Relaxed structures from a DFT study of these cases:
- a 2-atom Pt cluster on bare MgO(100)
- a single Pt adatom on bare MgO(100)
- a 3-atom Pt cluster on bare MgO(100)
- a 4-atom Pt cluster on bare MgO(100)
- a 5-atom Pt cluster on bare MgO(100)
- a 6-atom Pt cluster on bare MgO(100)

They can include metastable forms and reference structures, such as a clean host or a free molecule. Learned potentials proposed many of the starting structures, and made any amorphous part.

A slab (Mg48O48Pt4, net moment 2 μB), relaxed in r2SCAN+rVV10 with the first 32 atoms held:
100
Lattice="11.8655 0 0 0 11.8655 0 0 0 22.7" pbc="T T F"
O 1.465 1.476 2
O 4.431 1.476 2
O 7.398 1.476 2
O 10.364 1.476 2
Mg 2.948 2.96 2.04
Mg 5.915 2.96 2.04
Mg 8.881 2.96 2.04
Mg 11.847 2.96 2.04
O 1.465 4.443 2
O 4.431 4.443 2
O 7.398 4.443 2
O 10.364 4.443 2
Mg 2.948 5.926 2.04
Mg 5.915 5.926 2.04
Mg 8.881 5.926 2.04
Mg 11.847 5.926 2.04
O 1.465 7.409 2
O 4.431 7.409 2
O 7.398 7.409 2
O 10.364 7.409 2
Mg 2.948 8.892 2.04
Mg 5.915 8.892 2.04
Mg 8.881 8.892 2.04
Mg 11.847 8.892 2.04
O 1.465 10.376 2
O 4.431 10.376 2
O 7.398 10.376 2
O 10.364 10.376 2
Mg 2.948 11.859 2.04
Mg 5.915 11.859 2.04
Mg 8.881 11.859 2.04
Mg 11.847 11.859 2.04
O 2.955 0 4.113
Mg 1.466 1.48 4.125
Mg 4.438 1.483 4.114
Mg 7.398 1.478 4.12
Mg 10.36 1.478 4.128
O 2.95 2.963 4.117
O 5.916 2.961 4.115
O 8.879 2.958 4.116
O 11.846 2.96 4.117
Mg 1.466 4.444 4.127
Mg 4.433 4.443 4.12
Mg 7.395 4.44 4.116
Mg 10.361 4.439 4.117
O 2.945 5.93 4.13
O 5.913 5.923 4.116
O 8.871 5.917 4.104
O 11.855 5.929 4.122
Mg 1.473 7.399 4.108
Mg 4.433 7.406 4.128
Mg 7.394 7.406 4.117
Mg 10.349 7.394 4.11
O 2.938 8.886 4.143
O 5.915 8.891 4.117
O 8.884 8.9 4.122
Mg 1.476 10.386 4.105
Mg 4.435 10.377 4.124
Mg 7.399 10.376 4.127
Mg 10.354 10.384 4.108
O 11.841 11.848 4.143
O 5.918 11.861 4.117
O 8.884 11.856 4.13
O 11.854 8.899 4.152
Mg 3.003 0.048 6.208
Mg 8.844 0.025 6.24
O 1.472 1.498 6.228
O 4.445 1.49 6.229
O 7.392 1.483 6.239
O 10.355 1.492 6.23
Mg 2.949 2.966 6.207
Mg 5.917 2.962 6.204
Mg 8.878 2.965 6.205
Mg 11.847 2.969 6.208
O 1.463 4.439 6.238
O 4.438 4.437 6.239
O 7.396 4.441 6.232
O 10.355 4.433 6.232
Mg 2.981 5.889 6.24
Mg 5.92 5.923 6.205
Mg 8.87 5.915 6.194
Mg 11.808 5.883 6.233
O 4.447 7.4 6.23
O 7.388 7.4 6.232
O 10.329 7.374 6.156
Mg 11.772 8.817 6.204
Mg 5.924 8.892 6.208
Mg 8.838 8.853 6.233
O 1.537 10.447 6.169
O 4.453 10.383 6.227
O 7.394 10.374 6.238
Mg 5.92 11.859 6.207
Mg 11.838 0.074 6.269
O 1.492 7.34 6.261
Mg 3.029 8.883 6.269
O 10.295 10.403 6.261
Pt 1.144 7.84 8.324
Pt 10.795 10.054 8.324
Pt 1.443 10.353 8.269
Pt 0.369 9.279 10.269

A slab (Mg48O48Pt4), relaxed in PBEsol with the first 32 atoms held:
100
Lattice="11.8655 0 0 0 11.8655 0 0 0 22.7" pbc="T T F"
O 1.465 1.476 2
O 4.431 1.476 2
O 7.398 1.476 2
O 10.364 1.476 2
Mg 2.948 2.96 2.04
Mg 5.915 2.96 2.04
Mg 8.881 2.96 2.04
Mg 11.847 2.96 2.04
O 1.465 4.443 2
O 4.431 4.443 2
O 7.398 4.443 2
O 10.364 4.443 2
Mg 2.948 5.926 2.04
Mg 5.915 5.926 2.04
Mg 8.881 5.926 2.04
Mg 11.847 5.926 2.04
O 1.465 7.409 2
O 4.431 7.409 2
O 7.398 7.409 2
O 10.364 7.409 2
Mg 2.948 8.892 2.04
Mg 5.915 8.892 2.04
Mg 8.881 8.892 2.04
Mg 11.847 8.892 2.04
O 1.465 10.376 2
O 4.431 10.376 2
O 7.398 10.376 2
O 10.364 10.376 2
Mg 2.948 11.859 2.04
Mg 5.915 11.859 2.04
Mg 8.881 11.859 2.04
Mg 11.847 11.859 2.04
O 8.867 0.006 4.115
Mg 7.408 1.483 4.137
Mg 10.363 1.486 4.124
O 2.95 2.955 4.127
O 5.911 2.957 4.127
O 8.88 2.97 4.116
O 11.853 2.965 4.119
Mg 1.461 4.443 4.127
Mg 4.432 4.441 4.127
Mg 7.401 4.442 4.126
Mg 10.364 4.443 4.128
O 2.948 5.93 4.126
O 5.91 5.928 4.126
O 8.88 5.919 4.118
O 11.85 5.924 4.122
Mg 1.461 7.405 4.148
Mg 7.404 7.4 4.133
Mg 10.363 7.4 4.125
O 0.011 8.893 4.138
O 8.863 8.878 4.109
Mg 1.454 10.377 4.122
Mg 4.435 10.376 4.13
Mg 7.413 10.38 4.115
Mg 10.358 10.378 4.103
O 0.011 11.855 4.142
Mg 1.46 1.48 4.15
Mg 4.429 1.478 4.155
Mg 4.427 7.405 4.152
O 2.95 8.927 4.205
O 5.897 8.911 4.181
O 2.951 11.823 4.206
O 5.899 11.839 4.182
O 10.333 10.358 6.069
O 7.415 1.513 6.236
O 10.368 1.53 6.207
Mg 2.943 2.981 6.227
Mg 5.921 2.985 6.227
Mg 8.886 2.976 6.223
Mg 11.845 2.977 6.225
Mg 2.942 5.902 6.226
Mg 5.919 5.898 6.226
Mg 8.883 5.91 6.222
Mg 11.843 5.912 6.228
O 7.411 7.376 6.237
O 10.357 7.369 6.228
Mg 8.936 8.845 6.242
O 7.416 10.369 6.221
Mg 2.916 0.08 6.346
Mg 5.958 0.119 6.309
Mg 8.958 0.051 6.282
Mg 11.774 0.056 6.285
O 1.46 1.503 6.259
O 4.426 1.501 6.272
O 1.466 4.444 6.255
O 4.431 4.441 6.255
O 7.397 4.444 6.254
O 10.365 4.446 6.255
O 1.457 7.385 6.259
O 4.423 7.378 6.267
Mg 2.918 8.803 6.341
Mg 5.948 8.762 6.299
Mg 11.773 8.836 6.266
O 4.345 10.37 6.509
O 1.498 10.376 6.56
Pt 5.281 10.358 8.32
Pt 7.751 10.418 8.292
Pt 0.291 10.379 8.355
Pt 9.931 11.053 9.018

A slab (Mg48O48Pt4), relaxed in rev-vdW-DF2 with the first 32 atoms held:
100
Lattice="11.8655 0 0 0 11.8655 0 0 0 22.7" pbc="T T F"
O 1.465 1.476 2
O 4.431 1.476 2
O 7.398 1.476 2
O 10.364 1.476 2
Mg 2.948 2.96 2.04
Mg 5.915 2.96 2.04
Mg 8.881 2.96 2.04
Mg 11.847 2.96 2.04
O 1.465 4.443 2
O 4.431 4.443 2
O 7.398 4.443 2
O 10.364 4.443 2
Mg 2.948 5.926 2.04
Mg 5.915 5.926 2.04
Mg 8.881 5.926 2.04
Mg 11.847 5.926 2.04
O 1.465 7.409 2
O 4.431 7.409 2
O 7.398 7.409 2
O 10.364 7.409 2
Mg 2.948 8.892 2.04
Mg 5.915 8.892 2.04
Mg 8.881 8.892 2.04
Mg 11.847 8.892 2.04
O 1.465 10.376 2
O 4.431 10.376 2
O 7.398 10.376 2
O 10.364 10.376 2
Mg 2.948 11.859 2.04
Mg 5.915 11.859 2.04
Mg 8.881 11.859 2.04
Mg 11.847 11.859 2.04
O 8.868 0.005 4.129
Mg 10.363 1.484 4.141
O 2.95 2.955 4.144
O 5.911 2.957 4.144
O 8.88 2.969 4.134
O 11.852 2.965 4.137
Mg 1.461 4.443 4.143
Mg 4.431 4.441 4.143
Mg 7.401 4.442 4.142
Mg 10.364 4.443 4.144
O 2.948 5.929 4.144
O 5.911 5.927 4.143
O 8.881 5.919 4.136
O 11.85 5.925 4.14
Mg 7.403 7.401 4.148
Mg 10.363 7.402 4.141
O 8.864 8.879 4.125
Mg 1.454 10.377 4.136
Mg 4.436 10.376 4.143
Mg 7.411 10.38 4.132
Mg 10.358 10.378 4.126
Mg 1.461 1.479 4.166
Mg 4.429 1.478 4.17
Mg 7.407 1.482 4.153
Mg 1.461 7.406 4.165
Mg 4.428 7.405 4.167
O 0.008 8.894 4.155
O 2.95 8.925 4.22
O 5.898 8.91 4.193
O 2.952 11.824 4.221
O 5.899 11.841 4.195
O 0.009 11.855 4.158
O 10.333 10.363 6.113
O 10.367 1.522 6.239
Mg 8.95 0.047 6.311
Mg 5.957 0.11 6.339
Mg 11.779 0.051 6.319
O 1.461 1.499 6.287
O 4.427 1.497 6.299
O 7.414 1.509 6.265
Mg 2.944 2.978 6.264
Mg 5.921 2.982 6.264
Mg 8.886 2.974 6.261
Mg 11.845 2.975 6.263
O 1.466 4.444 6.285
O 4.431 4.441 6.285
O 7.397 4.444 6.285
O 10.365 4.446 6.286
Mg 2.943 5.904 6.263
Mg 5.919 5.9 6.262
Mg 8.883 5.913 6.26
Mg 11.843 5.914 6.266
O 1.458 7.389 6.289
O 4.424 7.382 6.294
O 7.41 7.379 6.265
O 10.357 7.375 6.261
Mg 5.948 8.771 6.329
Mg 8.929 8.849 6.272
Mg 11.777 8.843 6.304
O 7.406 10.371 6.253
Mg 2.92 0.075 6.374
Mg 2.922 8.807 6.369
O 4.362 10.369 6.538
O 1.498 10.374 6.566
Pt 0.327 10.388 8.434
Pt 5.288 10.358 8.387
Pt 7.798 10.421 8.369
Pt 9.974 11.089 9.158

A slab (Mg48O48Pt4, net moment 2 μB), relaxed in PBEsol with the first 32 atoms held:
100
Lattice="11.8655 0 0 0 11.8655 0 0 0 22.7" pbc="T T F"
O 1.465 1.476 2
O 4.431 1.476 2
O 7.398 1.476 2
O 10.364 1.476 2
Mg 2.948 2.96 2.04
Mg 5.915 2.96 2.04
Mg 8.881 2.96 2.04
Mg 11.847 2.96 2.04
O 1.465 4.443 2
O 4.431 4.443 2
O 7.398 4.443 2
O 10.364 4.443 2
Mg 2.948 5.926 2.04
Mg 5.915 5.926 2.04
Mg 8.881 5.926 2.04
Mg 11.847 5.926 2.04
O 1.465 7.409 2
O 4.431 7.409 2
O 7.398 7.409 2
O 10.364 7.409 2
Mg 2.948 8.892 2.04
Mg 5.915 8.892 2.04
Mg 8.881 8.892 2.04
Mg 11.847 8.892 2.04
O 1.465 10.376 2
O 4.431 10.376 2
O 7.398 10.376 2
O 10.364 10.376 2
Mg 2.948 11.859 2.04
Mg 5.915 11.859 2.04
Mg 8.881 11.859 2.04
Mg 11.847 11.859 2.04
O 2.955 0.001 4.126
Mg 1.465 1.479 4.14
Mg 4.438 1.483 4.126
Mg 7.398 1.478 4.133
Mg 10.362 1.477 4.144
O 2.951 2.964 4.13
O 5.916 2.961 4.128
O 8.878 2.957 4.128
O 11.846 2.96 4.13
Mg 1.466 4.444 4.142
Mg 4.433 4.443 4.133
Mg 7.395 4.44 4.128
Mg 10.361 4.438 4.131
O 2.944 5.93 4.145
O 5.912 5.923 4.128
O 8.871 5.916 4.116
O 11.856 5.931 4.137
Mg 1.474 7.4 4.12
Mg 4.432 7.407 4.144
Mg 7.393 7.406 4.131
Mg 10.349 7.394 4.125
O 5.915 8.891 4.13
O 8.886 8.901 4.137
Mg 1.477 10.388 4.119
Mg 4.434 10.376 4.14
Mg 7.399 10.377 4.142
Mg 10.355 10.385 4.12
O 5.919 11.861 4.13
O 8.885 11.855 4.145
O 2.936 8.886 4.159
O 11.854 8.899 4.168
O 11.841 11.846 4.159
Mg 3.006 0.051 6.238
Mg 2.95 2.966 6.231
Mg 5.918 2.963 6.227
Mg 8.877 2.965 6.228
Mg 11.847 2.969 6.231
Mg 5.92 5.922 6.228
Mg 8.868 5.913 6.216
O 10.326 7.371 6.186
Mg 11.773 8.818 6.225
Mg 5.924 8.892 6.231
O 1.539 10.45 6.192
Mg 5.921 11.86 6.231
Mg 8.841 0.028 6.27
Mg 11.84 0.075 6.312
O 1.473 1.501 6.255
O 4.447 1.492 6.256
O 7.391 1.484 6.268
O 10.354 1.494 6.26
O 1.463 4.436 6.267
O 4.439 4.437 6.268
O 7.396 4.441 6.26
O 10.353 4.432 6.259
Mg 2.983 5.887 6.269
Mg 11.807 5.881 6.263
O 1.493 7.33 6.305
O 4.449 7.399 6.26
O 7.387 7.398 6.259
Mg 3.03 8.885 6.312
Mg 8.836 8.852 6.262
O 4.456 10.384 6.256
O 7.391 10.374 6.267
O 10.285 10.403 6.305
Pt 1.146 7.883 8.339
Pt 10.838 10.055 8.339
Pt 1.476 10.388 8.287
Pt 0.412 9.322 10.293

A slab (Mg48O48Pt4, net moment 2 μB), relaxed in rev-vdW-DF2 with the first 32 atoms held:
100
Lattice="11.8655 0 0 0 11.8655 0 0 0 22.7" pbc="T T F"
O 1.465 1.476 2
O 4.431 1.476 2
O 7.398 1.476 2
O 10.364 1.476 2
Mg 2.948 2.96 2.04
Mg 5.915 2.96 2.04
Mg 8.881 2.96 2.04
Mg 11.847 2.96 2.04
O 1.465 4.443 2
O 4.431 4.443 2
O 7.398 4.443 2
O 10.364 4.443 2
Mg 2.948 5.926 2.04
Mg 5.915 5.926 2.04
Mg 8.881 5.926 2.04
Mg 11.847 5.926 2.04
O 1.465 7.409 2
O 4.431 7.409 2
O 7.398 7.409 2
O 10.364 7.409 2
Mg 2.948 8.892 2.04
Mg 5.915 8.892 2.04
Mg 8.881 8.892 2.04
Mg 11.847 8.892 2.04
O 1.465 10.376 2
O 4.431 10.376 2
O 7.398 10.376 2
O 10.364 10.376 2
Mg 2.948 11.859 2.04
Mg 5.915 11.859 2.04
Mg 8.881 11.859 2.04
Mg 11.847 11.859 2.04
O 2.954 -0.001 4.143
Mg 4.438 1.483 4.143
Mg 7.398 1.478 4.15
O 2.95 2.963 4.148
O 5.916 2.961 4.145
O 8.879 2.957 4.146
O 11.847 2.96 4.147
Mg 4.433 4.443 4.15
Mg 7.395 4.44 4.145
Mg 10.361 4.439 4.147
O 5.912 5.923 4.146
O 8.872 5.917 4.134
Mg 1.473 7.401 4.138
Mg 7.394 7.407 4.147
Mg 10.351 7.396 4.142
O 5.915 8.892 4.147
Mg 1.475 10.386 4.137
Mg 10.356 10.383 4.138
O 5.918 11.861 4.148
Mg 1.465 1.479 4.155
Mg 10.361 1.478 4.158
Mg 1.466 4.444 4.157
O 2.945 5.93 4.16
O 11.855 5.93 4.153
Mg 4.433 7.406 4.159
O 2.937 8.887 4.173
O 8.885 8.9 4.153
O 11.854 8.899 4.185
Mg 4.434 10.376 4.155
Mg 7.399 10.376 4.157
O 11.842 11.848 4.174
O 8.885 11.856 4.16
O 10.33 7.375 6.213
O 1.53 10.44 6.231
Mg 3.001 0.046 6.27
Mg 8.844 0.026 6.304
Mg 11.839 0.071 6.337
O 1.472 1.497 6.285
O 4.444 1.49 6.287
O 7.391 1.483 6.298
O 10.354 1.492 6.287
Mg 2.949 2.965 6.269
Mg 5.917 2.962 6.265
Mg 8.878 2.965 6.266
Mg 11.846 2.968 6.269
O 1.463 4.439 6.296
O 4.438 4.436 6.298
O 7.396 4.441 6.29
O 10.354 4.433 6.29
Mg 2.981 5.889 6.304
Mg 5.92 5.923 6.266
Mg 8.87 5.915 6.254
Mg 11.808 5.884 6.296
O 1.493 7.341 6.329
O 4.447 7.399 6.287
O 7.388 7.399 6.29
Mg 11.776 8.821 6.269
Mg 3.026 8.884 6.337
Mg 5.923 8.892 6.269
Mg 8.839 8.854 6.296
O 4.452 10.383 6.285
O 7.394 10.374 6.296
O 10.296 10.403 6.33
Mg 5.92 11.86 6.269
Pt 1.147 7.842 8.411
Pt 10.797 10.056 8.412
Pt 1.462 10.373 8.361
Pt 0.379 9.289 10.38

A slab (Mg48O48Pt5), relaxed in r2SCAN+rVV10 with the first 32 atoms held:
101
Lattice="11.8655 0 0 0 11.8655 0 0 0 22.7" pbc="T T F"
O 1.465 1.476 2
O 4.431 1.476 2
O 7.398 1.476 2
O 10.364 1.476 2
Mg 2.948 2.96 2.04
Mg 5.915 2.96 2.04
Mg 8.881 2.96 2.04
Mg 11.847 2.96 2.04
O 1.465 4.443 2
O 4.431 4.443 2
O 7.398 4.443 2
O 10.364 4.443 2
Mg 2.948 5.926 2.04
Mg 5.915 5.926 2.04
Mg 8.881 5.926 2.04
Mg 11.847 5.926 2.04
O 1.465 7.409 2
O 4.431 7.409 2
O 7.398 7.409 2
O 10.364 7.409 2
Mg 2.948 8.892 2.04
Mg 5.915 8.892 2.04
Mg 8.881 8.892 2.04
Mg 11.847 8.892 2.04
O 1.465 10.376 2
O 4.431 10.376 2
O 7.398 10.376 2
O 10.364 10.376 2
Mg 2.948 11.859 2.04
Mg 5.915 11.859 2.04
Mg 8.881 11.859 2.04
Mg 11.847 11.859 2.04
O 2.942 0.002 4.098
O 5.941 0.019 4.116
O 8.867 0.015 4.145
Mg 1.469 1.471 4.12
Mg 4.421 1.478 4.116
Mg 7.396 1.475 4.07
Mg 10.362 1.475 4.137
O 5.937 2.946 4.144
O 2.944 2.974 4.111
O 11.84 2.966 4.124
Mg 1.467 4.447 4.134
Mg 4.432 4.446 4.128
Mg 7.396 4.441 4.138
Mg 10.36 4.439 4.128
O 2.929 5.938 4.144
O 5.918 5.914 4.115
O 8.887 5.919 4.124
O 11.862 5.941 4.148
Mg 1.471 7.415 4.075
Mg 4.436 7.412 4.128
Mg 7.393 7.413 4.12
Mg 10.369 7.411 4.134
O 2.924 8.868 4.119
O 5.923 8.886 4.097
O 8.895 8.888 4.111
O 11.859 8.873 4.144
Mg 1.468 10.38 4.127
Mg 4.425 10.369 4.075
Mg 7.399 10.365 4.117
Mg 10.367 10.376 4.128
O 11.835 11.862 4.116
O 8.863 2.942 4.155
O 4.431 10.375 6.059
Mg 11.861 0 6.207
O 1.462 1.483 6.236
O 4.415 1.506 6.169
O 10.364 1.477 6.247
Mg 11.857 2.947 6.211
Mg 2.938 2.954 6.195
O 1.461 4.446 6.245
O 4.432 4.443 6.243
O 7.398 4.443 6.247
Mg 5.921 5.94 6.207
Mg 8.868 5.936 6.212
Mg 11.8 5.879 6.236
O 4.443 7.395 6.185
O 7.404 7.406 6.236
O 10.367 7.405 6.245
Mg 8.875 8.882 6.195
Mg 3.03 8.974 6.228
O 1.451 10.387 6.185
O 7.428 10.36 6.169
O 10.364 10.377 6.243
Mg 5.82 11.764 6.174
Mg 5.874 2.989 6.252
Mg 8.915 2.994 6.265
O 10.361 4.44 6.251
Mg 2.999 5.899 6.262
Mg 5.907 8.895 6.251
Mg 11.82 8.944 6.262
Mg 8.91 11.819 6.252
Mg 2.952 11.852 6.251
O 1.425 7.37 6.443
O 7.445 1.523 6.543
Pt 6.686 0.766 8.354
Pt 1.91 7.856 8.373
Pt 3.563 9.51 8.944
Pt 4.279 0.06 8.991
Pt 5.978 10.226 8.994

A slab (Mg48O48Pt5), relaxed in r2SCAN+rVV10 with the first 32 atoms held:
101
Lattice="11.8655 0 0 0 11.8655 0 0 0 22.7" pbc="T T F"
O 1.465 1.476 2
O 4.431 1.476 2
O 7.398 1.476 2
O 10.364 1.476 2
Mg 2.948 2.96 2.04
Mg 5.915 2.96 2.04
Mg 8.881 2.96 2.04
Mg 11.847 2.96 2.04
O 1.465 4.443 2
O 4.431 4.443 2
O 7.398 4.443 2
O 10.364 4.443 2
Mg 2.948 5.926 2.04
Mg 5.915 5.926 2.04
Mg 8.881 5.926 2.04
Mg 11.847 5.926 2.04
O 1.465 7.409 2
O 4.431 7.409 2
O 7.398 7.409 2
O 10.364 7.409 2
Mg 2.948 8.892 2.04
Mg 5.915 8.892 2.04
Mg 8.881 8.892 2.04
Mg 11.847 8.892 2.04
O 1.465 10.376 2
O 4.431 10.376 2
O 7.398 10.376 2
O 10.364 10.376 2
Mg 2.948 11.859 2.04
Mg 5.915 11.859 2.04
Mg 8.881 11.859 2.04
Mg 11.847 11.859 2.04
Mg 1.47 1.477 4.122
Mg 4.431 1.476 4.113
Mg 7.393 1.475 4.122
Mg 10.364 1.476 4.105
O 2.95 2.962 4.112
O 5.912 2.961 4.111
O 8.888 2.966 4.143
O 11.84 2.966 4.142
Mg 1.47 4.446 4.122
Mg 4.431 4.444 4.114
Mg 7.391 4.446 4.119
Mg 10.365 4.443 4.115
O 2.949 5.929 4.114
O 5.912 5.93 4.112
O 8.886 5.924 4.13
O 11.843 5.925 4.13
Mg 1.471 7.409 4.117
Mg 4.431 7.409 4.115
Mg 7.392 7.409 4.117
Mg 10.364 7.409 4.134
O 2.95 8.889 4.112
O 5.914 8.889 4.114
O 8.885 8.893 4.13
O 11.842 8.894 4.13
Mg 1.472 10.372 4.119
Mg 4.432 10.374 4.114
Mg 7.393 10.373 4.122
Mg 10.363 10.376 4.115
O 2.95 11.858 4.112
O 5.913 11.857 4.112
O 8.888 11.852 4.142
O 11.84 11.853 4.143
O 1.498 1.478 6.213
O 4.431 1.476 6.227
O 7.365 1.475 6.213
O 10.364 1.476 6.154
Mg 2.968 2.961 6.202
Mg 5.892 2.961 6.201
O 4.431 4.444 6.229
O 1.488 4.456 6.219
O 7.371 4.459 6.209
Mg 2.96 5.926 6.202
Mg 5.902 5.926 6.201
Mg 0.022 5.958 6.227
Mg 8.842 5.955 6.224
O 1.48 7.41 6.236
O 4.431 7.409 6.232
O 7.383 7.409 6.236
Mg 0.021 8.864 6.224
Mg 2.961 8.893 6.201
Mg 5.902 8.893 6.202
Mg 8.841 8.861 6.227
O 1.492 10.36 6.209
O 4.432 10.375 6.229
O 7.375 10.362 6.219
Mg 2.971 11.857 6.201
Mg 5.895 11.857 6.202
Mg 0.079 2.974 6.266
Mg 8.77 2.974 6.26
O 10.377 4.521 6.269
O 10.364 7.409 6.255
O 10.351 10.297 6.269
Mg 0.093 11.844 6.26
Mg 8.784 11.845 6.266
Pt 10.364 1.476 8.209
Pt 10.281 3.95 8.328
Pt 10.447 10.869 8.328
Pt 10.864 0.292 10.414
Pt 9.867 2.661 10.414

A slab (Mg48O48Pt5), relaxed in PBEsol with the first 32 atoms held:
101
Lattice="11.8655 0 0 0 11.8655 0 0 0 22.7" pbc="T T F"
O 1.465 1.476 2
O 4.431 1.476 2
O 7.398 1.476 2
O 10.364 1.476 2
Mg 2.948 2.96 2.04
Mg 5.915 2.96 2.04
Mg 8.881 2.96 2.04
Mg 11.847 2.96 2.04
O 1.465 4.443 2
O 4.431 4.443 2
O 7.398 4.443 2
O 10.364 4.443 2
Mg 2.948 5.926 2.04
Mg 5.915 5.926 2.04
Mg 8.881 5.926 2.04
Mg 11.847 5.926 2.04
O 1.465 7.409 2
O 4.431 7.409 2
O 7.398 7.409 2
O 10.364 7.409 2
Mg 2.948 8.892 2.04
Mg 5.915 8.892 2.04
Mg 8.881 8.892 2.04
Mg 11.847 8.892 2.04
O 1.465 10.376 2
O 4.431 10.376 2
O 7.398 10.376 2
O 10.364 10.376 2
Mg 2.948 11.859 2.04
Mg 5.915 11.859 2.04
Mg 8.881 11.859 2.04
Mg 11.847 11.859 2.04
O 2.942 0.002 4.109
O 5.943 0.022 4.136
Mg 1.469 1.47 4.134
Mg 4.421 1.476 4.133
Mg 7.397 1.476 4.076
O 2.945 2.974 4.124
O 11.841 2.966 4.137
Mg 1.468 4.447 4.149
Mg 4.431 4.446 4.146
Mg 10.361 4.44 4.143
O 5.918 5.913 4.127
O 8.888 5.92 4.137
Mg 1.47 7.414 4.087
Mg 4.436 7.412 4.142
Mg 7.392 7.414 4.134
Mg 10.369 7.412 4.149
O 2.921 8.865 4.133
O 5.924 8.886 4.109
O 8.895 8.889 4.124
Mg 1.468 10.38 4.142
Mg 4.425 10.369 4.087
Mg 7.398 10.365 4.134
Mg 10.367 10.376 4.146
O 11.834 11.862 4.127
O 8.864 0.016 4.164
Mg 10.362 1.475 4.153
O 5.938 2.943 4.164
O 8.863 2.941 4.171
Mg 7.396 4.441 4.154
O 2.928 5.939 4.161
O 11.863 5.941 4.166
O 11.86 8.872 4.16
O 4.427 10.371 6.073
Mg 11.861 -0.001 6.231
O 4.415 1.509 6.204
Mg 11.859 2.947 6.236
Mg 2.937 2.956 6.221
Mg 5.921 5.939 6.231
Mg 8.868 5.938 6.236
O 4.443 7.392 6.209
Mg 8.877 8.881 6.221
O 1.448 10.387 6.209
O 7.43 10.359 6.204
Mg 5.816 11.76 6.215
O 1.462 1.482 6.266
O 10.368 1.478 6.275
Mg 5.877 2.991 6.291
Mg 8.923 3.002 6.297
O 1.461 4.444 6.274
O 4.433 4.443 6.276
O 7.399 4.447 6.275
O 10.363 4.442 6.284
Mg 2.998 5.901 6.297
Mg 11.8 5.878 6.269
O 7.404 7.407 6.266
O 10.365 7.406 6.275
Mg 5.903 8.894 6.287
Mg 11.822 8.942 6.297
Mg 3.03 8.974 6.256
O 10.365 10.377 6.276
Mg 2.95 11.847 6.287
Mg 8.913 11.821 6.291
O 1.413 7.357 6.514
O 7.469 1.548 6.614
Pt 6.705 0.784 8.377
Pt 1.954 7.899 8.409
Pt 4.303 0.076 8.979
Pt 3.59 9.537 8.976
Pt 5.996 10.249 8.981

A slab (Mg48O48Pt5), relaxed in rev-vdW-DF2 with the first 32 atoms held:
101
Lattice="11.8655 0 0 0 11.8655 0 0 0 22.7" pbc="T T F"
O 1.465 1.476 2
O 4.431 1.476 2
O 7.398 1.476 2
O 10.364 1.476 2
Mg 2.948 2.96 2.04
Mg 5.915 2.96 2.04
Mg 8.881 2.96 2.04
Mg 11.847 2.96 2.04
O 1.465 4.443 2
O 4.431 4.443 2
O 7.398 4.443 2
O 10.364 4.443 2
Mg 2.948 5.926 2.04
Mg 5.915 5.926 2.04
Mg 8.881 5.926 2.04
Mg 11.847 5.926 2.04
O 1.465 7.409 2
O 4.431 7.409 2
O 7.398 7.409 2
O 10.364 7.409 2
Mg 2.948 8.892 2.04
Mg 5.915 8.892 2.04
Mg 8.881 8.892 2.04
Mg 11.847 8.892 2.04
O 1.465 10.376 2
O 4.431 10.376 2
O 7.398 10.376 2
O 10.364 10.376 2
Mg 2.948 11.859 2.04
Mg 5.915 11.859 2.04
Mg 8.881 11.859 2.04
Mg 11.847 11.859 2.04
O 2.942 0.001 4.125
Mg 4.422 1.476 4.147
Mg 7.396 1.475 4.097
O 2.944 2.974 4.141
O 5.918 5.914 4.145
Mg 1.471 7.415 4.104
O 5.923 8.886 4.125
O 8.895 8.889 4.141
Mg 4.425 10.369 4.107
Mg 7.398 10.366 4.148
O 11.836 11.862 4.145
O 5.94 0.019 4.15
O 8.867 0.014 4.177
Mg 1.469 1.471 4.15
Mg 10.362 1.475 4.168
O 5.936 2.946 4.177
O 8.864 2.942 4.187
O 11.841 2.966 4.155
Mg 1.467 4.447 4.164
Mg 4.432 4.446 4.159
Mg 7.396 4.441 4.169
Mg 10.361 4.439 4.158
O 2.93 5.937 4.175
O 8.887 5.92 4.155
O 11.861 5.94 4.18
Mg 4.435 7.413 4.159
Mg 7.392 7.413 4.151
Mg 10.368 7.412 4.164
O 2.924 8.868 4.151
O 11.858 8.874 4.175
Mg 1.469 10.38 4.159
Mg 10.367 10.376 4.16
O 4.43 10.374 6.111
O 4.415 1.506 6.226
O 4.442 7.395 6.242
O 1.451 10.386 6.242
O 7.427 10.359 6.226
Mg 5.823 11.767 6.246
Mg 11.861 -0.001 6.269
O 1.463 1.482 6.298
O 10.366 1.477 6.305
Mg 11.858 2.947 6.274
Mg 2.938 2.955 6.257
Mg 5.876 2.989 6.318
Mg 8.917 2.996 6.329
O 1.461 4.446 6.304
O 4.432 4.443 6.304
O 7.398 4.444 6.305
O 10.361 4.44 6.312
Mg 2.998 5.9 6.326
Mg 5.92 5.94 6.269
Mg 8.868 5.937 6.274
Mg 11.8 5.878 6.298
O 7.403 7.408 6.298
O 10.367 7.405 6.304
Mg 5.906 8.896 6.316
Mg 8.876 8.882 6.257
Mg 11.821 8.942 6.326
Mg 3.028 8.972 6.299
O 10.364 10.377 6.305
Mg 2.953 11.85 6.316
Mg 8.91 11.82 6.317
O 1.421 7.365 6.512
O 7.451 1.53 6.611
Pt 6.703 0.783 8.439
Pt 1.903 7.849 8.463
Pt 4.274 0.064 9.057
Pt 3.552 9.499 9.053
Pt 5.983 10.22 9.059
